Relaxed structures: I41/amd YSi2(101) on I41/a HfGeO4(103)

3 cells of YSi2(101) on 2 of HfGeO4(103), with [13-1] along [3-1-1]; the film is strained by +0.9% and −4.1% in the plane and +2.2% along its normal. The learned potential PET-MAD placed the film on the substrate, for up to three pairs of terminations. DFT then relaxed up to 6 Å on each side of the interface, with the rest of the substrate held and the rest of the film rigid, and the same atoms of each slab alone.

The strained slab of I41/amd YSi2(101) alone (48 Si and 24 Y atoms), relaxed in r2SCAN+rVV10:
72
Lattice="2.4228 8.9523 0 -9.6912 0 0 0 0 28" pbc="T T F"
Si -1.024 2.417 6.6
Si -3.447 5.401 6.6
Si -5.87 8.385 6.6
Y -3.901 2.624 7.295
Y -6.324 5.609 7.295
Y 0.945 8.593 7.295
Y -8.259 1.867 8.239
Y -0.991 4.852 8.239
Y -3.414 7.836 8.239
Si -1.504 2.042 8.838
Si -3.927 5.026 8.838
Si -6.35 8.01 8.838
Si -3.382 0.673 9.352
Si -5.805 3.658 9.352
Si 1.464 6.642 9.352
Si -5.576 1.395 9.698
Si -7.998 4.379 9.698
Si -0.73 7.363 9.698
Si -7.419 0.084 10.437
Si -0.151 3.068 10.437
Si -2.574 6.052 10.437
Y -0.874 0.135 11.056
Y -3.297 3.119 11.056
Y -5.72 6.103 11.056
Y -7.216 2.608 11.978
Y 0.053 5.592 11.978
Y -2.37 8.576 11.978
Si -0.691 2.674 12.661
Si -3.114 5.659 12.661
Si -5.537 8.643 12.661
Si -2.55 1.333 13.293
Si -4.973 4.317 13.293
Si -7.396 7.301 13.293
Si -4.76 2.037 13.664
Si -7.183 5.021 13.664
Si 0.086 8.006 13.664
Si -6.614 0.693 14.298
Si 0.655 3.677 14.298
Si -1.768 6.661 14.298
Y -0.014 0.789 14.943
Y -2.436 3.773 14.943
Y -4.859 6.758 14.943
Y -4.044 0.206 15.916
Y -6.466 3.19 15.916
Y 0.802 6.175 15.916
Si -7.127 0.324 16.549
Si 0.142 3.308 16.549
Si -2.281 6.292 16.549
Si -1.711 1.959 17.197
Si -4.134 4.943 17.197
Si -6.556 7.927 17.197
Si -3.927 2.663 17.552
Si -6.35 5.647 17.552
Si 0.918 8.632 17.552
Si -5.779 1.328 18.203
Si -8.202 4.312 18.203
Si -0.933 7.296 18.203
Y -8.786 1.481 18.766
Y -1.518 4.465 18.766
Y -3.941 7.449 18.766
Y -3.127 0.898 19.833
Y -5.55 3.882 19.833
Y 1.719 6.866 19.833
Si -6.144 1.067 20.498
Si -8.567 4.051 20.498
Si -1.298 7.035 20.498
Si -0.724 2.674 21.049
Si -3.147 5.658 21.049
Si -5.57 8.642 21.049
Si -0.468 0.423 21.408
Si -2.891 3.407 21.408
Si -5.314 6.391 21.408

The interface (28 Ge, 28 Hf, 112 O, 48 Si and 24 Y atoms), relaxed in r2SCAN+rVV10:
240
Lattice="2.4228 8.9523 0 -9.6912 0 0 0 0 50.4" pbc="T T F"
O -6.326 2.409 7.379
O -1.481 2.409 7.379
O -2.994 8.52 7.466
O 1.852 8.52 7.466
O -6.577 5.044 7.827
O -1.732 5.044 7.827
Ge -5.317 1.181 8.029
Ge -0.472 1.181 8.029
O -5.516 7.906 8.361
O -0.671 7.906 8.361
Hf -7.185 6.788 8.467
Hf -2.34 6.788 8.467
O -8.812 1.92 8.924
O -3.966 1.92 8.924
Hf -7.237 3.456 8.861
Hf -2.391 3.456 8.861
O -3.747 5.077 9.12
O 1.099 5.077 9.12
O -6.293 1.144 9.688
O -1.447 1.144 9.688
Ge -4.849 8.589 9.775
Ge -0.003 8.589 9.775
O -3.513 7.479 10.092
O 1.333 7.479 10.092
O -5.724 3.62 10.326
O -0.878 3.62 10.326
O -6.197 6.307 10.322
O -1.351 6.307 10.322
Ge -4.847 5.17 10.457
Ge -0.001 5.17 10.457
O -6.13 8.915 10.938
O -1.285 8.915 10.938
O -8.115 3.162 11.111
O -3.27 3.162 11.111
Hf -4.81 1.751 11.176
Hf 0.036 1.751 11.176
O -4.021 5.718 11.931
O 0.824 5.718 11.931
Hf -7.294 7.162 11.921
Hf -2.449 7.162 11.921
O -5.965 0.046 12.123
O -1.119 0.046 12.123
Ge -7.281 3.688 12.585
Ge -2.435 3.688 12.585
O -6.444 5.239 12.68
O -1.599 5.239 12.68
O -5.968 2.509 12.803
O -1.122 2.509 12.803
O -8.569 1.386 13.087
O -3.724 1.386 13.087
O -5.684 7.593 13.24
O -0.839 7.593 13.24
Ge -7.268 0.201 13.299
Ge -2.423 0.201 13.299
O -8.569 3.87 13.782
O -3.724 3.87 13.782
Hf -4.846 5.661 14.006
Hf 0 5.661 14.006
O -3.261 7.075 13.96
O 1.584 7.075 13.96
Hf -4.846 2.168 14.713
Hf 0 2.168 14.713
O -6.43 0.753 14.759
O -1.584 0.753 14.759
O -5.967 3.958 14.937
O -1.122 3.958 14.937
Ge -7.268 7.628 15.42
Ge -2.423 7.628 15.42
O -8.853 0.236 15.479
O -4.007 0.236 15.479
O -5.967 6.443 15.632
O -1.122 6.443 15.632
O -3.724 5.32 15.916
O 1.122 5.32 15.916
O -8.107 2.575 16.069
O -3.261 2.575 16.069
Ge -7.268 4.135 16.128
Ge -2.423 4.135 16.128
O -3.724 7.805 16.611
O 1.122 7.805 16.611
Hf -7.268 0.642 16.835
Hf -2.423 0.642 16.835
O -5.684 2.057 16.789
O -0.839 2.057 16.789
Hf -4.846 6.102 17.542
Hf 0 6.102 17.542
O -6.43 4.687 17.588
O -1.584 4.687 17.588
O -5.967 7.892 17.766
O -1.122 7.892 17.766
Ge -4.846 2.61 18.249
Ge 0 2.61 18.249
O -4.007 4.17 18.308
O 0.839 4.17 18.308
O -8.39 1.425 18.46
O -3.545 1.425 18.46
O -6.147 0.302 18.745
O -1.301 0.302 18.745
O -3.261 6.509 18.898
O 1.584 6.509 18.898
Ge -7.268 8.069 18.956
Ge -2.423 8.069 18.956
O -6.147 2.786 19.44
O -1.301 2.786 19.44
O -5.684 5.992 19.617
O -0.839 5.992 19.617
Hf -7.268 4.577 19.663
Hf -2.423 4.577 19.663
Hf -7.268 1.084 20.371
Hf -2.423 1.084 20.371
O -6.43 8.621 20.417
O -1.584 8.621 20.417
O -8.39 2.874 20.595
O -3.545 2.874 20.595
Ge -4.846 6.544 21.078
Ge 0 6.544 21.078
O -4.007 8.104 21.136
O 0.839 8.104 21.136
O -3.545 5.359 21.289
O 1.301 5.359 21.289
O -6.125 4.244 21.572
O -1.293 4.246 21.585
O -5.686 1.482 21.711
O -0.837 1.484 21.712
Ge -4.85 3.037 21.78
Ge -0.008 3.048 21.776
O -6.166 6.728 22.229
O -1.23 6.763 22.336
O -8.127 0.981 22.486
O -3.289 0.968 22.483
Hf -7.26 8.509 22.489
Hf -2.456 8.528 22.513
O -3.974 3.512 23.239
O 0.894 3.573 23.205
Hf -7.233 5.016 23.208
Hf -2.445 4.981 23.248
O -3.526 6.811 23.404
O 1.346 6.81 23.456
Ge -2.488 1.568 23.937
O -1.508 3.026 23.938
O -6.428 3.081 23.913
Ge -7.34 1.565 23.965
O -1.218 0.328 24.132
O -6.035 0.379 24.15
Ge -0.104 7.013 24.43
O -6.116 8.129 24.413
O -5.632 5.438 24.455
O -0.762 5.386 24.468
O -1.409 8.184 24.463
Ge -4.785 6.985 24.627
O -8.643 1.671 25.196
Hf 0.093 3.54 25.242
O -3.573 1.771 25.302
Hf -4.894 3.58 25.318
O -3.168 4.808 25.274
O -7.989 4.705 25.444
Hf 2.268 8.87 25.944
O 0.672 7.398 26.022
Hf -5.006 0.258 26.056
O -3.937 7.437 26.105
O -5.811 2.046 26.246
O -1.111 3.897 26.773
Ge -2.242 5.419 26.86
O -5.542 4.71 26.998
O -0.964 1.072 27.315
Ge -7.389 4.82 27.261
O -6.484 7.791 27.296
Si -0.302 7.047 27.433
O -1.236 8.463 27.467
Y -4.777 6.584 28.116
Si -8.011 2.606 28.184
Si -6.469 0.675 28.381
Y -1.69 2.967 28.626
Y -9.383 0.223 29
Y 1.138 5.741 29.797
Y -1.356 8.68 29.767
Si -1.83 5.785 30.05
Y -5.955 2.782 30.103
Si 0.691 2.893 30.333
Si -4.277 8.758 30.483
Si -3.635 4.53 30.862
Si -1.202 1.482 31.094
Si -6.193 7.467 31.108
Si -3.396 2.231 31.332
Si -5.846 5.234 31.36
Si 1.236 8.125 31.446
Si -0.67 6.767 31.953
Si -5.27 0.889 32.087
Si -7.731 3.922 32.066
Y -8.395 1.003 32.715
Y -1.173 3.961 32.654
Y -3.571 6.938 32.677
Y -2.73 0.398 33.645
Y -5.126 3.416 33.654
Y -7.612 6.395 33.651
Si -5.831 0.52 34.287
Si -8.254 3.504 34.287
Si -0.986 6.488 34.287
Si -0.421 2.162 34.92
Si -2.844 5.146 34.92
Si -5.267 8.131 34.92
Si -2.631 2.867 35.291
Si -5.054 5.851 35.291
Si 2.214 8.835 35.291
Si -4.485 1.523 35.924
Si -6.908 4.507 35.924
Si 0.36 7.491 35.924
Y -7.576 1.619 36.569
Y -0.308 4.603 36.569
Y -2.731 7.587 36.569
Y -1.915 1.036 37.542
Y -4.338 4.02 37.542
Y -6.761 7.004 37.542
Si -4.998 1.154 38.175
Si -7.421 4.138 38.175
Si -0.152 7.122 38.175
Si 0.418 2.788 38.824
Si -2.005 5.772 38.824
Si -4.428 8.757 38.824
Si -9.067 0.509 39.179
Si -1.799 3.493 39.179
Si -4.221 6.477 39.179
Si -3.65 2.158 39.829
Si -6.073 5.142 39.829
Si 1.195 8.126 39.829
Y -6.658 2.31 40.393
Y 0.611 5.295 40.393
Y -1.812 8.279 40.393
Y -0.998 1.728 41.46
Y -3.421 4.712 41.46
Y -5.844 7.696 41.46
Si -4.015 1.897 42.125
Si -6.438 4.881 42.125
Si 0.83 7.865 42.125
Si -5.864 0.519 42.675
Si -8.287 3.504 42.675
Si -1.018 6.488 42.675
Si -8.031 1.252 43.034
Si -0.762 4.237 43.034
Si -3.185 7.221 43.034

The interface (28 Ge, 28 Hf, 112 O, 48 Si and 24 Y atoms), relaxed in r2SCAN+rVV10:
240
Lattice="2.4228 8.9523 0 -9.6912 0 0 0 0 50.4" pbc="T T F"
O -6.326 2.409 7.241
O -1.481 2.409 7.241
O -2.994 8.52 7.328
O 1.852 8.52 7.328
O -6.577 5.044 7.689
O -1.732 5.044 7.689
Ge -5.317 1.181 7.89
Ge -0.472 1.181 7.89
O -5.516 7.906 8.223
O -0.671 7.906 8.223
Hf -7.185 6.788 8.329
Hf -2.34 6.788 8.329
Hf -7.237 3.456 8.723
Hf -2.391 3.456 8.723
O -8.812 1.92 8.786
O -3.966 1.92 8.786
O -3.747 5.077 8.982
O 1.099 5.077 8.982
O -6.293 1.144 9.55
O -1.447 1.144 9.55
Ge -4.849 8.589 9.637
Ge -0.003 8.589 9.637
O -3.513 7.479 9.954
O 1.333 7.479 9.954
O -5.724 3.62 10.188
O -0.878 3.62 10.188
O -6.197 6.307 10.184
O -1.351 6.307 10.184
Ge -4.847 5.17 10.318
Ge -0.001 5.17 10.318
O -6.13 8.915 10.8
O -1.285 8.915 10.8
Hf -4.81 1.751 11.038
Hf 0.036 1.751 11.038
O -8.115 3.162 10.973
O -3.27 3.162 10.973
O -4.021 5.718 11.793
O 0.824 5.718 11.793
Hf -7.294 7.162 11.783
Hf -2.449 7.162 11.783
O -5.965 0.046 11.984
O -1.119 0.046 11.984
Ge -7.281 3.688 12.447
Ge -2.435 3.688 12.447
O -6.444 5.239 12.541
O -1.599 5.239 12.541
O -5.968 2.509 12.665
O -1.122 2.509 12.665
O -8.569 1.386 12.949
O -3.724 1.386 12.949
O -5.684 7.593 13.102
O -0.839 7.593 13.102
Ge -7.268 0.201 13.16
Ge -2.423 0.201 13.16
O -8.569 3.87 13.644
O -3.724 3.87 13.644
O -3.261 7.075 13.822
O 1.584 7.075 13.822
Hf -4.846 5.661 13.868
Hf 0 5.661 13.868
O -6.43 0.753 14.621
O -1.584 0.753 14.621
Hf -4.846 2.168 14.575
Hf 0 2.168 14.575
O -5.967 3.958 14.799
O -1.122 3.958 14.799
O -8.853 0.236 15.341
O -4.007 0.236 15.341
Ge -7.268 7.628 15.282
Ge -2.423 7.628 15.282
O -5.967 6.443 15.493
O -1.122 6.443 15.493
O -3.724 5.32 15.778
O 1.122 5.32 15.778
O -8.107 2.575 15.931
O -3.261 2.575 15.931
Ge -7.268 4.135 15.989
Ge -2.423 4.135 15.989
O -3.724 7.805 16.473
O 1.122 7.805 16.473
Hf -7.268 0.642 16.696
Hf -2.423 0.642 16.696
O -5.684 2.057 16.651
O -0.839 2.057 16.651
O -6.43 4.687 17.45
O -1.584 4.687 17.45
Hf -4.846 6.102 17.404
Hf 0 6.102 17.404
O -5.967 7.892 17.628
O -1.122 7.892 17.628
Ge -4.846 2.61 18.111
Ge 0 2.61 18.111
O -4.007 4.17 18.169
O 0.839 4.17 18.169
O -8.39 1.425 18.322
O -3.545 1.425 18.322
O -6.147 0.302 18.607
O -1.301 0.302 18.607
O -3.261 6.509 18.76
O 1.584 6.509 18.76
Ge -7.268 8.069 18.818
Ge -2.423 8.069 18.818
O -6.147 2.786 19.302
O -1.301 2.786 19.302
Hf -7.268 4.577 19.525
Hf -2.423 4.577 19.525
O -5.684 5.992 19.479
O -0.839 5.992 19.479
Hf -7.268 1.084 20.233
Hf -2.423 1.084 20.233
O -6.43 8.621 20.279
O -1.584 8.621 20.279
O -8.39 2.874 20.456
O -3.545 2.874 20.456
Ge -4.846 6.544 20.94
Ge 0 6.544 20.94
O -4.007 8.104 20.998
O 0.839 8.104 20.998
O -3.545 5.359 21.151
O 1.301 5.359 21.151
O -6.138 4.217 21.435
O -1.303 4.215 21.466
O -5.667 1.463 21.559
O -0.839 1.48 21.598
Ge -4.854 3.025 21.62
Ge -0.002 3.036 21.637
O -6.171 6.718 22.087
O -1.307 6.722 22.109
O -8.11 1.004 22.345
O -3.251 0.965 22.367
Hf -7.256 8.519 22.36
Hf -2.43 8.515 22.359
O -3.933 3.528 23.036
O 0.859 3.568 23.081
Hf -7.253 4.999 23.06
Hf -2.426 5.035 23.093
O -3.522 6.843 23.331
O 1.363 6.825 23.342
O -6.394 3.041 23.812
Ge -7.342 1.536 23.85
Ge -2.455 1.493 23.861
O -5.931 0.461 24.05
O -1.561 3.027 23.956
O -1.085 0.387 24.109
O -6.053 8.196 24.174
O -1.233 8.152 24.226
O -5.595 5.372 24.275
O -0.784 5.418 24.365
Ge -4.847 6.942 24.548
Ge 0.039 6.96 24.508
Hf -4.739 3.561 25.03
O -3.691 1.72 25.14
Hf 0.064 3.593 25.136
O -8.008 4.793 25.14
O -3.206 4.84 25.14
O -8.512 1.784 25.17
Hf -2.462 8.71 25.801
O -4.108 7.632 25.943
Hf -7.268 8.494 25.86
O 0.703 7.513 26.01
O -6.445 6.745 26.402
O -5.847 3.796 26.707
Ge -7.231 5.194 26.816
O -0.697 4.331 26.883
O -1.777 7.141 26.947
Ge -2.418 5.317 27.015
O -0.009 0.664 27.441
O -5.048 0.844 27.436
Y -6.172 2.376 28.453
Si -9.19 1.465 28.805
Y 0.369 4.79 28.897
Y -1.99 8.2 28.974
Si -5.063 8.598 29.532
Si -2.459 5.362 29.679
Si -1.654 1.188 30.075
Si -4.332 4.018 30.2
Si -6.777 6.994 30.153
Si 0.709 7.749 30.326
Si -6.587 4.686 30.438
Si -3.98 1.734 30.582
Si -6.017 0.557 31.185
Si -8.377 3.31 31.229
Si -1.023 6.428 31.267
Y -4.184 6.584 31.883
Y -9.117 0.513 31.96
Y -1.754 3.532 31.952
Y -5.777 2.998 32.867
Y 1.488 5.942 32.854
Y -0.971 8.94 32.858
Si -6.452 0.117 33.478
Si 0.823 3.079 33.513
Si -1.586 6.069 33.521
Si -3.468 4.742 34.117
Si -5.878 7.724 34.141
Si -1.046 1.754 34.153
Si -3.236 2.471 34.486
Si -5.659 5.455 34.486
Si 1.61 8.439 34.486
Si -5.09 1.126 35.119
Si -7.513 4.11 35.119
Si -0.244 7.095 35.119
Y -8.181 1.223 35.765
Y -0.913 4.207 35.765
Y -3.335 7.191 35.765
Y -2.52 0.64 36.737
Y -4.942 3.624 36.737
Y -7.365 6.608 36.737
Si -5.608 0.736 37.382
Si -8.031 3.72 37.382
Si -0.762 6.704 37.382
Si -0.198 2.378 38.014
Si -2.621 5.362 38.014
Si -5.044 8.346 38.014
Si 0.015 0.099 38.385
Si -2.408 3.083 38.385
Si -4.831 6.067 38.385
Si -4.245 1.743 38.981
Si -6.668 4.728 38.981
Si 0.6 7.712 38.981
Y -7.369 1.827 39.638
Y -0.101 4.811 39.638
Y -2.523 7.795 39.638
Y -1.667 1.29 40.653
Y -4.09 4.274 40.653
Y -6.512 7.258 40.653
Si -4.767 1.381 41.196
Si -7.189 4.365 41.196
Si 0.079 7.349 41.196
Si 0.584 2.963 41.92
Si -1.839 5.947 41.92
Si -4.261 8.931 41.92
Si -8.852 0.71 42.549
Si -1.583 3.694 42.549
Si -4.006 6.678 42.549
Si -3.522 2.361 42.961
Si -5.945 5.345 42.961
Si 1.323 8.329 42.961
Y -6.419 2.545 43.227
Y 0.849 5.529 43.227
Y -1.574 8.513 43.227

The strained slab of I41/amd YSi2(101) alone (48 Si and 24 Y atoms), relaxed in r2SCAN+rVV10:
72
Lattice="2.4228 8.9523 0 -9.6912 0 0 0 0 28" pbc="T T F"
Y -6.767 2.212 7.03
Y 0.502 5.196 7.03
Y -1.921 8.18 7.03
Si 0.017 2.378 7.288
Si -2.405 5.363 7.288
Si -4.828 8.347 7.288
Si -1.934 1.057 7.72
Si -4.357 4.041 7.72
Si -6.78 7.026 7.72
Si -4.098 1.788 8.334
Si -6.52 4.772 8.334
Si 0.748 7.756 8.334
Si -6.006 0.394 9.051
Si -8.429 3.378 9.051
Si -1.161 6.363 9.051
Y -9.088 0.486 9.603
Y -1.819 3.47 9.602
Y -4.243 6.454 9.602
Y -5.836 2.92 10.608
Y 1.432 5.904 10.608
Y -0.991 8.888 10.608
Si -6.526 -0.001 11.274
Si 0.743 2.983 11.274
Si -1.68 5.967 11.274
Si -1.116 1.658 11.855
Si -3.539 4.643 11.855
Si -5.961 7.627 11.855
Si -3.293 2.39 12.233
Si -5.716 5.375 12.233
Si 1.552 8.359 12.233
Si -5.147 1.046 12.867
Si -7.57 4.03 12.867
Si -0.302 7.014 12.867
Y -8.239 1.143 13.512
Y -0.97 4.127 13.512
Y -3.393 7.111 13.512
Y -2.577 0.559 14.485
Y -5 3.543 14.485
Y -7.423 6.528 14.485
Si -5.665 0.655 15.129
Si -8.088 3.639 15.129
Si -0.82 6.623 15.129
Si -0.256 2.298 15.762
Si -2.679 5.282 15.762
Si -5.101 8.266 15.762
Si -0.043 0.018 16.133
Si -2.465 3.002 16.133
Si -4.888 5.987 16.133
Si -4.303 1.663 16.728
Si -6.726 4.647 16.728
Si 0.543 7.631 16.728
Y -7.426 1.747 17.386
Y -0.158 4.731 17.386
Y -2.581 7.715 17.386
Y -1.724 1.21 18.4
Y -4.147 4.194 18.4
Y -6.57 7.178 18.4
Si -4.824 1.301 18.944
Si -7.247 4.285 18.944
Si 0.022 7.269 18.944
Si 0.527 2.882 19.668
Si -1.896 5.867 19.668
Si -4.319 8.851 19.668
Si -8.909 0.63 20.297
Si -1.641 3.614 20.297
Si -4.064 6.598 20.297
Si -3.58 2.28 20.709
Si -6.003 5.264 20.709
Si 1.266 8.248 20.709
Y -6.477 2.465 20.974
Y 0.791 5.449 20.974
Y -1.631 8.433 20.974
